Relaxed structures: Fm-3m BaF2(111) on Pnnm RuSb2(010)

7 cells of BaF2(111) on 6 of RuSb2(010), with [3-1-2] along [103]; the film is strained by +3.5% and −3.7% in the plane and +0.3% along its normal. The learned potential PET-MAD placed the film on the substrate, for up to three pairs of terminations. DFT then relaxed up to 6 Å on each side of the interface, with the rest of the substrate held and the rest of the film rigid, and the same atoms of each slab alone.

The interface (42 Ba, 84 F, 42 Ru and 84 Sb atoms), relaxed in r2SCAN+rVV10:
252
Lattice="9.6037 5.9599 0 -9.6037 5.9599 0 0 0 57.6" pbc="T T F"
Sb -4.803 4.1 6.684
Sb -1.602 4.1 6.684
Sb 1.599 4.1 6.684
Sb 4.801 4.1 6.684
Sb -1.602 10.06 6.684
Sb 1.599 10.06 6.684
Ru -6.401 5.875 7.822
Ru -3.2 5.875 7.822
Ru 0.001 5.875 7.822
Ru 3.203 5.875 7.822
Ru 6.404 5.875 7.822
Ru 0.001 11.835 7.822
Sb -1.598 1.877 8.598
Sb 1.603 1.877 8.598
Sb -4.799 7.837 8.598
Sb -1.598 7.837 8.598
Sb 1.603 7.837 8.598
Sb 4.804 7.837 8.598
Sb -6.404 4.862 10.126
Sb -3.203 4.862 10.126
Sb -0.002 4.862 10.126
Sb 3.2 4.862 10.126
Sb 6.401 4.862 10.126
Sb -0.002 10.822 10.126
Ru -1.604 2.97 11.04
Ru 1.597 2.97 11.04
Ru -4.805 8.929 11.04
Ru -1.604 8.929 11.04
Ru 1.598 8.929 11.04
Ru 4.799 8.929 11.04
Sb 0 1.085 11.992
Sb -6.403 7.045 11.992
Sb -3.201 7.045 11.992
Sb 0 7.045 11.992
Sb 3.201 7.045 11.992
Sb 6.403 7.045 11.992
Sb -4.802 4.065 13.445
Sb -1.601 4.065 13.445
Sb 1.601 4.065 13.445
Sb 4.802 4.065 13.445
Sb -1.601 10.025 13.445
Sb 1.601 10.025 13.445
Ru 0 0 14.393
Ru -6.403 5.96 14.393
Ru -3.201 5.96 14.393
Ru 0 5.96 14.393
Ru 3.201 5.96 14.393
Ru 6.403 5.96 14.393
Sb -1.601 1.895 15.341
Sb 1.601 1.895 15.341
Sb -4.802 7.855 15.341
Sb -1.601 7.855 15.341
Sb 1.601 7.855 15.341
Sb 4.802 7.855 15.341
Sb -6.403 4.875 16.793
Sb -3.201 4.875 16.793
Sb 0 4.875 16.793
Sb 3.201 4.875 16.793
Sb 6.403 4.875 16.793
Sb 0 10.835 16.793
Ru -4.802 2.98 17.741
Ru -1.601 2.98 17.741
Ru 1.601 2.98 17.741
Ru 4.802 2.98 17.741
Ru -1.601 8.94 17.741
Ru 1.601 8.94 17.741
Sb 0 1.085 18.689
Sb -6.403 7.045 18.689
Sb -3.201 7.045 18.689
Sb 0 7.045 18.689
Sb 3.201 7.045 18.689
Sb 6.403 7.045 18.689
Sb -4.802 4.065 20.141
Sb -1.601 4.065 20.141
Sb 1.601 4.065 20.141
Sb 4.802 4.065 20.141
Sb -1.601 10.025 20.141
Sb 1.601 10.025 20.141
Ru 0 0 21.089
Ru -6.403 5.96 21.089
Ru -3.201 5.96 21.089
Ru 0 5.96 21.089
Ru 3.201 5.96 21.089
Ru 6.403 5.96 21.089
Sb -1.601 1.895 22.037
Sb 1.601 1.895 22.037
Sb -4.802 7.855 22.037
Sb -1.601 7.855 22.037
Sb 1.601 7.855 22.037
Sb 4.802 7.855 22.037
Sb -6.403 4.875 23.489
Sb -3.201 4.875 23.489
Sb 0 4.875 23.489
Sb 3.201 4.875 23.489
Sb 6.403 4.875 23.489
Sb 0 10.835 23.489
Ru -4.804 2.997 24.437
Ru 1.605 2.99 24.445
Ru 4.811 2.998 24.446
Ru 1.597 8.955 24.449
Ru -1.601 2.995 24.454
Ru -1.599 8.932 24.499
Sb 0.009 1.119 25.358
Sb -3.223 7.049 25.37
Sb 0.025 7.043 25.361
Sb -6.4 7.068 25.362
Sb 3.204 7.065 25.352
Sb 6.397 7.08 25.355
Sb -4.814 4.078 26.835
Sb -1.593 10.192 26.802
Sb -1.607 4.048 26.889
Sb 1.621 4.038 26.864
Sb 4.811 4.085 26.859
Sb 1.612 10.056 26.86
Ru 3.191 6.032 27.642
Ru 0.035 0.098 27.662
Ru -6.383 6.044 27.663
Ru -3.232 6.01 27.694
Ru 0.033 5.987 27.669
Ru 6.389 6.069 27.662
Sb -1.585 7.792 28.495
Sb 4.777 7.854 28.744
Sb -1.588 1.852 28.819
Sb 1.629 1.867 28.848
Sb -4.804 7.847 28.817
Sb 1.609 7.818 28.765
F -1.527 7.955 30.645
F -0.133 0.241 31.439
F 5.324 5.399 31.415
F -2.878 3.72 31.532
F 1.252 4.585 31.453
F -5.667 6.997 31.637
F 2.635 8.807 31.718
Ba -0.541 2.831 32.224
Ba 3.545 3.627 32.194
Ba -3.354 6.15 32.245
Ba -1.989 10.571 32.199
Ba -7.479 5.328 32.288
Ba 0.858 7.03 32.284
Ba 4.947 7.923 32.329
F -1.014 5.41 33.142
F -3.631 8.698 33.068
F 0.202 9.491 33.115
F 1.715 1.93 33.183
F -5.106 4.496 33.21
F 3.111 6.146 33.183
F 7.267 7.024 33.175
F 3.553 3.66 34.844
F -0.593 2.854 34.879
F -7.484 5.36 34.892
F -3.333 6.241 34.873
F 0.789 7.082 34.901
F 4.905 7.931 34.946
F -1.981 10.508 34.853
Ba 1.72 1.946 35.798
Ba -5.147 4.497 35.821
Ba -1.028 5.344 35.805
Ba 3.099 6.185 35.814
Ba 7.221 7.053 35.816
Ba -3.761 8.75 35.776
Ba 0.329 9.593 35.797
F -0.084 0.198 36.699
F -2.828 3.604 36.699
F 1.288 4.455 36.699
F 5.404 5.307 36.699
F -5.572 7.009 36.699
F -1.456 7.861 36.699
F 2.66 8.712 36.699
F 1.703 1.956 38.473
F -5.157 4.511 38.473
F -1.041 5.362 38.473
F 3.075 6.213 38.473
F 7.191 7.065 38.473
F -3.785 8.768 38.473
F 0.331 9.619 38.473
Ba -0.106 0.225 39.369
Ba -2.85 3.631 39.369
Ba 1.266 4.482 39.369
Ba 5.382 5.333 39.369
Ba -5.594 7.036 39.369
Ba -1.478 7.888 39.369
Ba 2.638 8.739 39.369
F -0.542 2.752 40.264
F 3.574 3.604 40.264
F -7.401 5.307 40.264
F -3.286 6.158 40.264
F 0.83 7.009 40.264
F 4.946 7.861 40.264
F -1.914 10.415 40.264
F -0.126 0.253 42.038
F -2.87 3.659 42.038
F 1.246 4.511 42.038
F 5.362 5.362 42.038
F -5.614 7.065 42.038
F -1.498 7.916 42.038
F 2.618 8.768 42.038
Ba -0.563 2.779 42.933
Ba 3.553 3.631 42.933
Ba -7.423 5.333 42.933
Ba -3.307 6.185 42.933
Ba 0.809 7.036 42.933
Ba 4.925 7.888 42.933
Ba -1.935 10.442 42.933
F 1.745 1.901 43.828
F -5.115 4.455 43.828
F -0.999 5.307 43.828
F 3.117 6.158 43.828
F 7.233 7.009 43.828
F -3.743 8.712 43.828
F 0.373 9.564 43.828
F -0.584 2.808 45.602
F 3.532 3.659 45.602
F -7.443 5.362 45.602
F -3.327 6.213 45.602
F 0.788 7.065 45.602
F 4.904 7.916 45.602
F -1.956 10.47 45.602
Ba 1.725 1.917 46.51
Ba -5.135 4.471 46.51
Ba -1.019 5.323 46.51
Ba 3.097 6.174 46.51
Ba 7.213 7.026 46.51
Ba -3.763 8.728 46.51
Ba 0.353 9.58 46.51
F -0.076 0.178 47.428
F -2.82 3.584 47.428
F 1.296 4.435 47.428
F 5.412 5.287 47.428
F -5.563 6.99 47.428
F -1.448 7.841 47.428
F 2.668 8.693 47.428
F 1.714 1.945 49.153
F -5.145 4.499 49.153
F -1.03 5.35 49.153
F 3.086 6.202 49.153
F 7.202 7.053 49.153
F -3.773 8.756 49.153
F 0.342 9.607 49.153
Ba -0.097 0.213 50.071
Ba -2.841 3.619 50.071
Ba 1.275 4.47 50.071
Ba 5.391 5.322 50.071
Ba -5.585 7.024 50.071
Ba -1.469 7.876 50.071
Ba 2.647 8.727 50.071
F -0.534 2.746 50.905
F 3.581 3.597 50.905
F -7.394 5.3 50.905
F -3.278 6.152 50.905
F 0.838 7.003 50.905
F 4.953 7.854 50.905
F -1.906 10.409 50.905

The strained slab of Fm-3m BaF2(111) alone (42 Ba and 84 F atoms), relaxed in r2SCAN+rVV10:
126
Lattice="9.6037 5.9599 0 -9.6037 5.9599 0 0 0 33.6" pbc="T T F"
F -0.111 0.242 7.048
F -2.855 3.645 7.048
F 1.261 4.497 7.047
F 5.379 5.351 7.045
F -5.598 7.054 7.045
F -1.483 7.905 7.049
F 2.636 8.758 7.046
Ba -0.553 2.777 7.882
Ba 3.563 3.629 7.881
Ba -7.413 5.332 7.88
Ba -3.299 6.182 7.883
Ba 0.818 7.035 7.883
Ba 4.936 7.886 7.879
Ba -1.926 10.44 7.882
F 1.756 1.896 8.801
F -5.101 4.452 8.799
F -0.988 5.299 8.799
F 3.128 6.152 8.8
F 7.243 7.002 8.801
F -3.734 8.705 8.802
F 0.385 9.557 8.8
F -0.572 2.806 10.523
F 3.543 3.661 10.525
F -7.432 5.361 10.523
F -3.314 6.213 10.524
F 0.801 7.064 10.523
F 4.917 7.917 10.522
F -1.943 10.47 10.523
Ba 1.738 1.919 11.444
Ba -5.122 4.472 11.441
Ba -1.006 5.325 11.443
Ba 3.11 6.176 11.443
Ba 7.225 7.028 11.445
Ba -3.75 8.731 11.444
Ba 0.365 9.583 11.444
F -0.062 0.179 12.349
F -2.806 3.584 12.349
F 1.31 4.436 12.349
F 5.425 5.287 12.349
F -5.55 6.99 12.349
F -1.434 7.841 12.349
F 2.681 8.693 12.349
F 1.725 1.937 14.124
F -5.135 4.491 14.124
F -1.019 5.342 14.124
F 3.097 6.194 14.124
F 7.213 7.045 14.124
F -3.763 8.748 14.124
F 0.353 9.6 14.124
Ba -0.084 0.205 15.019
Ba -2.828 3.611 15.019
Ba 1.288 4.463 15.019
Ba 5.404 5.314 15.019
Ba -5.572 7.017 15.019
Ba -1.456 7.868 15.019
Ba 2.66 8.72 15.019
F -0.52 2.733 15.914
F 3.596 3.584 15.914
F -7.38 5.287 15.914
F -3.264 6.138 15.914
F 0.852 6.99 15.914
F 4.968 7.841 15.914
F -1.892 10.396 15.914
F -0.104 0.234 17.688
F -2.848 3.64 17.688
F 1.267 4.491 17.688
F 5.383 5.342 17.688
F -5.592 7.045 17.688
F -1.476 7.897 17.688
F 2.64 8.748 17.688
Ba -0.541 2.76 18.584
Ba 3.575 3.611 18.584
Ba -7.401 5.314 18.584
Ba -3.285 6.165 18.584
Ba 0.831 7.017 18.584
Ba 4.947 7.868 18.584
Ba -1.913 10.422 18.584
F 1.767 1.881 19.479
F -5.093 4.436 19.479
F -0.977 5.287 19.479
F 3.139 6.138 19.479
F 7.255 6.99 19.479
F -3.721 8.693 19.479
F 0.395 9.544 19.479
F -0.562 2.788 21.253
F 3.554 3.64 21.253
F -7.422 5.342 21.253
F -3.306 6.194 21.253
F 0.81 7.045 21.253
F 4.926 7.897 21.253
F -1.934 10.451 21.253
Ba 1.747 1.898 22.16
Ba -5.113 4.452 22.16
Ba -0.997 5.303 22.16
Ba 3.119 6.155 22.16
Ba 7.235 7.006 22.16
Ba -3.741 8.709 22.16
Ba 0.375 9.56 22.16
F -0.054 0.159 23.079
F -2.798 3.564 23.079
F 1.318 4.416 23.079
F 5.434 5.267 23.079
F -5.542 6.97 23.079
F -1.426 7.821 23.079
F 2.69 8.673 23.079
F 1.736 1.925 24.803
F -5.123 4.479 24.803
F -1.008 5.331 24.803
F 3.108 6.182 24.803
F 7.224 7.034 24.803
F -3.752 8.736 24.803
F 0.364 9.588 24.803
Ba -0.075 0.194 25.722
Ba -2.819 3.599 25.722
Ba 1.297 4.451 25.722
Ba 5.413 5.302 25.722
Ba -5.563 7.005 25.722
Ba -1.447 7.856 25.722
Ba 2.669 8.708 25.722
F -0.512 2.726 26.555
F 3.603 3.578 26.555
F -7.372 5.28 26.555
F -3.256 6.132 26.555
F 0.859 6.983 26.555
F 4.975 7.835 26.555
F -1.885 10.389 26.555
